Relaxed structures: amorphous Si5Te90Se5

A learned potential made each cell by melting and quenching, and DFT then relaxed it at 0 K.

A cell of the glass, with its volume free (5 Se, 5 Si and 90 Te atoms), relaxed in r2SCAN+rVV10:
100
Lattice="15.4115 0 0 0 15.4115 0 0 0 15.4115" pbc="T T T"
Te 7.929 15.365 0.046
Te 3.204 2.293 0.104
Si 11.21 3.59 0.073
Te 13.742 8.327 0.314
Te 11.311 14.853 0.38
Te 4.489 11.37 0.593
Te 0.298 0.36 0.68
Te 13.571 4.021 0.915
Si 12.347 6.239 1.002
Te 1.736 11.529 1.037
Te 13.831 13.737 1.034
Te 4.175 0.161 1.644
Te 1.294 7.812 1.645
Te 5.092 8.836 1.568
Te 3.861 4.328 1.88
Te 7.504 5.773 1.893
Te 6.65 1.457 1.967
Te 9.13 8.141 2.008
Te 9.733 3.022 2.092
Te 11.184 10.817 2.403
Te 1.124 5.186 2.505
Te 11.444 0.97 2.801
Te 13.896 10.104 2.859
Te 15.293 1.579 3.129
Te 11.33 6.723 3.273
Te 7.988 12.359 3.399
Te 5.372 13.129 3.675
Te 1.913 12.51 3.787
Te 13.883 5.293 4.213
Te 4.57 9.254 4.238
Te 3.495 2.563 4.423
Te 1.814 8.521 4.445
Te 5.886 6.401 4.712
Te 0.168 14.677 4.703
Te 7.962 9.908 4.76
Te 8.485 0.386 4.948
Te 13.69 11.938 5.157
Te 10.997 11.13 5.256
Te 6.699 3.666 5.373
Te 5.886 15.178 5.644
Te 14.127 7.473 5.894
Te 2.25 4.521 5.959
Se 2.61 0.613 6.203
Te 9.37 4.099 6.174
Te 13.816 1.399 6.288
Te 9.356 6.871 6.509
Te 1.824 13.022 6.95
Te 9.836 14.499 6.993
Te 2.704 8.829 7.342
Te 5.341 6.926 7.408
Te 7.271 10.298 7.46
Te 0.543 10.657 7.529
Te 4.728 11.628 7.505
Si 4.052 4.772 7.749
Se 5.642 3.118 8.019
Te 0.279 6.527 7.969
Te 13.484 14.015 8.135
Si 14.961 2.12 8.358
Te 11.288 7.352 8.415
Te 2.057 1.588 8.523
Te 10.045 11.369 8.724
Te 5.667 13.968 8.745
Te 14.088 4.389 9.088
Te 9.057 0.367 9.292
Te 11.3 2.197 9.312
Te 12.827 11.554 9.317
Se 2.833 5.273 9.642
Te 13.848 0.588 10.261
Te 5.555 8.257 10.619
Te 0.465 11.524 10.64
Te 5.073 2.357 10.728
Te 9.983 7.429 10.813
Te 1.514 14.735 10.92
Te 2.263 9.456 11.073
Te 9.095 10.182 11.055
Te 5.225 12.357 11.105
Se 6.316 5.886 11.176
Si 4.339 4.714 11.257
Te 10.953 3.837 11.48
Te 13.42 7.996 11.594
Te 1.957 1.983 11.797
Te 12.336 10.743 12.379
Te 8.622 13.222 12.415
Te 0.311 5.264 12.68
Te 11.336 13.596 12.753
Te 14.843 2.476 12.878
Te 0.462 8.31 12.875
Te 5.045 9.318 13.15
Te 6.773 1.394 13.271
Te 14.891 11.955 13.291
Te 4.731 13.871 13.328
Te 3.032 5.163 13.425
Te 8.085 3.806 13.482
Te 11.234 1.801 13.638
Te 1.843 13.832 13.581
Te 7.749 9.18 13.983
Te 6.445 5.66 14.734
Se 10.754 5.75 14.786
Te 8.027 11.816 14.773
Te 11.31 9.609 14.877

A cell of the glass, with its volume free (5 Se, 5 Si and 90 Te atoms), relaxed in r2SCAN+rVV10:
100
Lattice="15.2917 0 0 0 15.2917 0 0 0 15.2917" pbc="T T T"
Te 10.601 7.092 0.012
Te 6.443 12.11 0.229
Te 9.072 2.955 0.367
Te 0.92 11.986 0.493
Te 12.98 15.036 0.453
Te 1.702 0.972 0.728
Te 2.251 7.458 0.877
Te 0.772 5.126 1.246
Te 10.674 11.416 1.165
Te 3.236 13.29 1.284
Te 14.693 2.044 1.802
Te 5.89 7.989 1.769
Te 4.685 10.481 2.06
Te 14.299 13.132 2.204
Te 13.444 6.944 2.294
Te 9.746 14.393 2.339
Te 6.058 4.412 2.82
Te 9.02 1.744 2.998
Te 8.391 8.125 2.996
Se 6.178 14.895 3.015
Te 10.005 5.278 3.163
Te 0.958 8.306 3.435
Te 11.955 8.916 3.619
Se 3.288 1.833 3.684
Te 11.496 2.933 3.81
Si 8.013 13.999 4.158
Te 13.936 4.904 4.439
Si 4.531 0.11 4.511
Te 14.72 0.355 4.533
Si 7.828 5.018 4.54
Te 3.459 9.101 4.506
Te 7.844 11.518 4.476
Si 4.438 3.612 4.57
Te 2.876 13.48 4.587
Te 15.192 11.008 4.652
Te 2.689 5.231 5.32
Te 11.863 12.532 5.407
Te 7.653 7.318 5.572
Te 13.413 8.502 5.931
Se 8.396 15.138 6.135
Se 7.914 3.475 6.224
Te 5.632 11.641 6.204
Te 14.613 2.476 6.4
Si 5.694 2.878 6.442
Te 10.978 15.271 6.432
Te 12.231 5.969 6.504
Se 5.325 0.583 6.611
Te 1.788 10.231 6.637
Te 14.505 13.342 6.555
Te 11.199 2.84 7.242
Te 1.989 3.264 7.246
Te 11.07 10.444 7.197
Te 2.102 14.402 7.16
Te 0.801 7.353 7.84
Te 4.851 7.867 7.98
Te 9.033 12.187 8.296
Te 6.828 10.179 8.359
Te 10.351 7.495 8.457
Te 4.967 3.705 8.704
Te 14.94 11.115 8.788
Te 3.562 12.722 8.862
Te 13.805 0.534 9.407
Te 0.102 5.096 9.397
Te 6.593 6.2 9.417
Te 2.655 8.538 9.664
Te 12.526 8.676 9.715
Te 1.189 1.223 9.827
Te 6.271 14.673 9.939
Te 8.263 1.261 10.045
Te 11.501 3.117 10.046
Te 1.195 12.662 10.479
Te 9.766 5.286 10.728
Te 8.179 8.422 10.72
Te 10.466 14.884 10.848
Te 9.533 12.311 11.009
Te 4.134 1.246 11.154
Te 13.65 6.533 11.189
Te 2.543 5.508 11.451
Te 13.729 13.967 11.501
Te 4.459 10.536 11.554
Te 1.872 2.879 12.331
Te 0.584 8.549 12.454
Te 6.347 8.787 12.816
Te 6.26 13.528 12.805
Te 8.202 4.149 12.869
Te 3.135 14.489 12.913
Te 11.627 8.662 13.043
Te 12.551 1.667 13.323
Te 13.774 10.38 13.449
Te 0.454 -0.001 13.605
Te 2.78 9.952 13.722
Te 4.091 5.963 13.946
Te 9.533 0.805 13.988
Te 14.585 5.408 14.122
Te 6.696 0.522 14.202
Te 11.743 12.829 14.271
Te 8.004 6.444 14.447
Te 3.52 3.428 14.879
Te 12.36 3.932 14.912
Te 8.559 10.482 14.863

A cell of the glass, with its volume free (5 Se, 5 Si and 90 Te atoms), relaxed in r2SCAN+rVV10:
100
Lattice="15.3712 0 0 0 15.3712 0 0 0 15.3712" pbc="T T T"
Te 3.823 13.053 0.288
Te 3.759 6.064 0.442
Te 1.154 9.208 0.459
Te 7.915 5.961 0.644
Te 12.08 10.37 0.701
Te 4.066 0.438 0.795
Te 15.161 13.757 0.84
Si 13.554 0.358 1
Te 2.291 3.737 1.025
Te 13.815 4.165 1.085
Te 13.542 8.158 1.435
Te 6.254 12.233 1.415
Te 8.129 1.664 1.463
Te 9.851 14.008 1.503
Te 9.516 9.837 1.795
Te 10.269 6.551 2.134
Te 6.761 3.923 2.262
Te 5.084 9.853 2.336
Te 14.946 1.955 2.372
Te 11.282 4.025 2.649
Te 11.758 0.221 2.734
Te 13.949 12.272 2.871
Te 3.38 7.079 3.025
Te 0.012 5.505 3.383
Te 6.202 14.421 3.609
Se 2.863 14.549 3.936
Te 7.363 7.611 4.225
Te 8.789 13.719 4.157
Se 1.744 11.071 4.264
Te 10.267 10.417 4.462
Te 14.151 9.212 4.585
Te 5.723 1.669 4.955
Te 9.055 3.663 4.954
Te 11.736 7.85 4.996
Te 4.186 10.513 5.005
Te 14.511 13.953 4.977
Te 5.115 6.056 5.076
Si 1.504 13.168 5.143
Te 13.178 5.088 5.263
Si 3.511 0.681 5.569
Te 1.542 2.22 5.718
Te 1.38 6.685 5.787
Te 7.765 9.996 5.985
Te 9.085 6.346 6.161
Te 10.834 2.188 6.493
Se 11.431 13.608 6.719
Te 2.89 4.447 6.892
Se 7.723 12.747 7.068
Te 14.281 10.383 7.206
Te 14.578 6.181 7.474
Te 11.703 11.084 7.59
Te 4.147 14.72 7.641
Te 1.707 13.453 7.677
Si 9.51 13.848 7.93
Te 3.575 10.685 8.012
Te 6.465 5.148 8.106
Te 5.695 8.762 8.186
Te 9.051 0.987 8.314
Te 11.117 5.312 8.3
Te 5.176 2.708 8.574
Te 3.893 6.681 8.952
Te 1.792 8.74 8.952
Te 13.895 2.87 9.372
Te 11.419 7.917 9.435
Te 8.806 8.765 9.385
Te 9.005 4.481 10.031
Se 10.201 13.074 9.978
Te 6.311 12.084 10.073
Te 1.338 2.95 10.304
Te 15.019 11.367 10.395
Te 13.612 0.104 10.645
Te 0.887 5.849 10.569
Te 0.984 15.237 10.973
Te 4.202 3.15 11.193
Si 8.277 13.202 11.183
Te 7.614 0.291 11.284
Te 2.393 11.968 11.446
Te 13.206 4.585 11.473
Te 10.839 3.076 11.762
Te 2.935 9.283 12.005
Te 4.724 0.006 12.054
Te 7.909 8.676 12.06
Te 14.31 9.248 12.101
Te 11.453 10.349 12.338
Te 13.171 13.041 12.32
Te 6.019 6.683 12.433
Te 7.121 4.091 12.633
Te 5.169 12.537 12.613
Te 1.841 6.29 13.207
Te 9.008 12.03 13.306
Te 10.698 7.681 13.389
Te 2.007 0.183 13.672
Te 1.676 3.335 13.673
Te 11.181 14.572 13.782
Te 9.533 4.376 14.125
Te 12.97 1.4 14.202
Te 13.241 6.865 14.244
Te 15 11.039 14.364
Te 6.433 0.855 14.732
Te 3.738 9.636 14.696

A cell of the glass, with its volume free (5 Se, 5 Si and 90 Te atoms), relaxed in r2SCAN+rVV10:
100
Lattice="15.3714 0 0 0 15.3714 0 0 0 15.3714" pbc="T T T"
Te 6.368 1.137 0.114
Te 1.491 15.169 0.388
Te 12.159 2.927 0.505
Te 3.67 3.176 0.64
Te 1.236 4.5 0.904
Te 1.9 9.907 0.897
Te 4.45 7.116 0.983
Te 7.538 12.418 1.014
Te 7.847 4.991 1.229
Te 4.09 14.441 1.427
Te 8.076 15.138 1.941
Te 13.246 10.434 2.143
Te 0.194 13.298 2.415
Te 15.335 2.48 2.536
Te 12.264 7.773 2.473
Te 12.078 14.765 2.595
Te 11.411 4.284 2.758
Te 6.092 9.227 2.868
Te 10.611 10.695 3.308
Te 2.584 12.33 3.425
Te 8.135 2.396 3.742
Te 5.402 2.737 3.808
Te 14.034 4.524 3.889
Te 4.233 0.248 4.043
Te 10.112 13.422 3.986
Te 5.592 6.691 4.084
Te 1.659 8.21 4.237
Te 9.555 7.227 4.378
Te 14.112 15.226 4.442
Te 1.928 3.869 4.487
Te 7.912 10.235 4.74
Te 6.645 12.701 5.193
Te 1.172 10.721 5.299
Te 13.343 8.012 5.397
Te 12.213 1.411 6.009
Te 7.451 6.4 6.144
Te 8.929 0.713 6.245
Te 3.748 5.284 6.356
Si 11.013 7.902 6.361
Se 12.896 12.405 6.351
Te 1.188 2.069 6.508
Te 2.304 7.553 6.924
Te 6.252 0.398 7.207
Te 9.886 3.648 7.25
Te 4.854 9.955 7.323
Se 10.344 9.849 7.413
Te 2.534 13.404 7.478
Te 5.961 3.084 7.783
Si 12.448 10.704 7.854
Te 6.621 12.097 7.881
Te 14.104 8.872 8.117
Si 12.034 13.655 8.102
Te 13.359 0.469 8.346
Te 13.458 4.82 8.295
Te 10.485 6.303 8.251
Te 9.596 14.162 8.381
Te 0.776 3.956 8.534
Te 3.129 0.395 8.892
Te 0.258 12.717 8.908
Te 6.277 8.373 9.097
Te 8.165 3.423 9.459
Te 2.555 9.959 9.834
Se 12.324 12.026 9.756
Te 3.356 7.257 10.049
Te 3.801 3.511 10.314
Te 0.717 0.873 10.844
Te 0.798 6.313 11.011
Te 6.73 0.411 11.076
Te 13.253 4.75 11.074
Te 4.37 14.383 11.121
Te 6.139 10.233 11.349
Te 11.2 0.817 11.549
Te 1.029 13.495 11.458
Te 10.723 3.512 11.597
Se 7.774 6.63 11.56
Te 11.349 7.453 11.637
Se 9.943 9.697 11.57
Te 14.311 9.737 12.016
Te 5.99 2.944 12.062
Si 7.993 8.81 12.304
Te 1.629 10.419 12.383
Te 1.976 4.13 12.472
Te 5.611 6.241 12.935
Te 10.024 12.807 12.958
Te 14.412 1.711 13.06
Te 13.783 12.361 13.555
Te 6.945 12.713 13.722
Te 3.032 1.533 13.867
Te 4.035 12.755 14.033
Te 10.346 15.346 14.047
Te 10.94 6.685 14.326
Te 14.243 8.12 14.378
Te 13.351 5.232 14.62
Te 8.31 2.998 14.712
Te 1.534 7.613 14.675
Te 8.1 8.771 14.845
Te 13.799 15.097 14.827
Te 4.397 10.166 15.139
Si 6.624 6.724 15.185
Te 11.666 11.512 15.151

A cell of the glass, with its volume free (5 Se, 5 Si and 90 Te atoms), relaxed in r2SCAN+rVV10:
100
Lattice="15.383 0 0 0 15.383 0 0 0 15.383" pbc="T T T"
Te 13.777 11.989 0.43
Te 2.081 3.161 0.487
Te 12.623 4.533 0.694
Te 1.483 14.646 0.748
Te 10.549 1.731 0.772
Te 3.216 12.489 0.951
Te 9.699 14.449 1.04
Te 6.349 11.376 1.204
Te 4.941 3.095 1.33
Te 6.518 7.051 1.705
Te 12.798 7.159 1.808
Se 7.892 3.063 1.909
Te 9.845 10.987 2.042
Si 15.158 13.307 2.065
Te 1.247 5.059 2.295
Te 3.196 8.527 2.493
Te 0.574 9.275 2.542
Te 8.962 6.535 2.849
Te 12.524 11.086 2.786
Te 14.204 3.927 2.907
Te 13.682 14.86 3.428
Te 5.591 0.429 3.569
Te 4.71 4.616 3.604
Te 5.427 10.595 3.722
Si 7.727 1.801 3.759
Te 0.742 11.722 3.87
Te 9.854 0.38 4.001
Te 0.425 1.174 3.98
Te 9.489 8.985 4.084
Te 11.139 3.223 4.442
Te 7.45 12.156 4.948
Te 2.19 14.657 5
Te 3.418 7.456 5.158
Te 3.274 2.832 5.384
Se 11.58 5.681 5.471
Te 7.509 3.213 5.891
Te 14.908 6.952 5.947
Te 6.079 14.389 5.885
Te 13.031 9.001 5.98
Te 10.763 11.704 6.167
Si 9.882 2.561 6.541
Te 6.769 7.62 6.484
Te 1.573 8.843 6.647
Te 10.224 0.088 6.905
Te 3.526 11.408 7.044
Te 14.31 3.631 7.211
Te 9.446 7.824 7.199
Te 13.135 12.709 7.235
Te 2.764 4.804 7.32
Te 2.556 0.519 7.483
Si 12.155 4.923 7.546
Te 6.319 11.135 7.71
Te 13.991 10.287 8.29
Te 9.419 10.453 8.332
Te 6.679 1.12 8.37
Se 10.43 3.711 8.437
Te 0.541 14.45 8.801
Te 13.783 1.498 8.927
Te 5.495 7.12 8.85
Se 12.28 6.681 9.011
Te 2.527 12.429 9.447
Te 3.112 3.174 9.592
Te 14.901 6.719 9.744
Te 10.575 0.207 9.871
Te 5.864 3.318 9.868
Te 8.272 6.412 10.247
Te 5.475 9.812 10.207
Te 8.922 13.449 10.358
Te 6.336 14.562 10.391
Se 2.335 6.95 10.731
Te 15.1 3.03 10.924
Te 13.635 12.985 11.207
Te 1.466 10.128 11.254
Te 11.804 10.965 11.459
Te 10.65 6.573 11.748
Te 7.722 10.219 11.704
Te 8.768 2.527 11.815
Te 3.055 0.379 11.868
Te 11.359 3.344 12.301
Te 6.305 6.162 12.329
Te 14.023 6.932 12.385
Te 12.298 0.705 12.602
Te 0.436 0.987 12.624
Te 0.657 12.456 12.596
Si 2.052 6.573 12.925
Te 4.935 1.77 13.372
Te 0.254 4.937 13.61
Te 6.555 13.071 13.61
Te 9.413 13.963 13.621
Te 3.649 12.02 13.675
Te 7.59 4.155 13.789
Te 1.199 8.802 13.857
Te 10.502 11.384 13.902
Te 4.063 9.015 14.305
Te 9.778 6.553 14.436
Te 3.98 6.058 14.479
Te 11.883 8.379 14.911
Te 7.235 8.94 15.143
Te 5.806 15.264 15.186
Te 13.124 1.236 15.283

A cell of the glass, with its volume free (5 Se, 5 Si and 90 Te atoms), relaxed in r2SCAN+rVV10:
100
Lattice="15.2972 0 0 0 15.2972 0 0 0 15.2972" pbc="T T T"
Te 2.278 2.685 0.004
Te 6.886 8.175 0.613
Te 15.272 6.499 0.951
Se 12.761 7.491 0.972
Te 7.418 0.861 1.064
Te 1.73 12.116 1.066
Te 4.404 12.598 1.448
Te 8.07 12.69 1.453
Se 10.079 4.341 1.722
Te 2.896 5.45 1.69
Te 12.706 11.875 1.75
Te 14.284 2.731 2.095
Te 7.301 5.435 2.415
Te 8.033 9.931 2.421
Te 0.694 14.317 2.579
Te 9.596 1.861 2.662
Te 5.376 1.679 2.878
Te 3.995 8.517 2.896
Si 14.807 5.013 2.978
Si 13.202 8.031 3.138
Te 10.369 13.436 3.122
Te 0.165 9.151 3.242
Si 14.042 13.006 3.599
Te 9.564 7.401 3.802
Te 5.063 6.158 4.033
Se 13.174 5.99 4.253
Te 7.048 3.261 4.361
Te 1.541 5.05 4.5
Te 11.531 9.311 4.533
Te 6.378 13.4 4.487
Te 14.851 1.445 4.551
Te 2.275 2.264 4.714
Te 5.016 10.406 4.664
Se 12.652 14.435 4.682
Te 8.617 15.047 4.914
Te 14.735 11.09 5.145
Te 11.368 3.494 5.313
Te 2.858 14.521 5.529
Te 9.322 5.455 5.894
Te 6.33 6.987 6.503
Te 2.885 10.215 6.534
Te 14.68 7.423 6.891
Te 5 0.443 7.09
Te 10.654 1.469 7.063
Te 10.693 11.919 7.153
Te 6.659 12.821 7.24
Te 0.709 15.21 7.248
Te 8.282 10.526 7.252
Te 4.893 4.779 7.526
Te 14.011 13.295 7.54
Te 10.686 7.859 8.113
Te 3.157 2.181 8.392
Te 13.179 5.783 8.539
Te 3.074 6.839 8.612
Te 12.893 1.628 8.704
Te 8.76 3.72 8.668
Te 0.705 8.823 8.817
Te 4.423 9.786 8.822
Te 7.197 1.47 9.148
Te 0.216 4.198 9.141
Te 12.127 10.011 9.24
Te 10.456 13.994 9.151
Te 7.357 5.965 9.715
Te 15.105 11.913 9.717
Te 4.352 12.366 9.989
Te 7.952 13.207 10.262
Te 9.774 6.976 10.665
Te 1.048 14.176 10.894
Te 3.519 1.33 10.979
Te 11.983 3.203 11.123
Te 8.166 10.582 11.064
Te 3.438 6.292 11.365
Te 12.877 8.203 11.474
Te 5.541 8.217 11.64
Te 5.961 2.516 11.659
Te 0.61 4.466 11.807
Se 11.512 11.84 11.829
Te 13.574 14.78 11.807
Te 10.87 0.763 12.107
Te 2.726 12.06 12.191
Te 0.548 8.444 12.802
Te 14.458 1.999 12.872
Si 12.315 10.088 13.075
Te 6.753 14.026 13.066
Te 4.648 10.197 13.481
Te 8.039 4.316 13.553
Te 11.958 4.847 13.692
Te 1.371 0.485 13.837
Te 14.66 10.834 13.82
Te 8.152 11.508 13.831
Te 10.825 13.194 13.918
Te 9.134 7.059 14.337
Te 5.017 3.276 14.485
Te 4.222 6.013 14.473
Si 10.103 3.629 14.823
Te 2.586 8.816 14.751
Te 10.535 9.672 14.888
Te 13.482 13.665 14.934
Te 4.84 14.778 15.049
Te 10.585 1.178 15.201
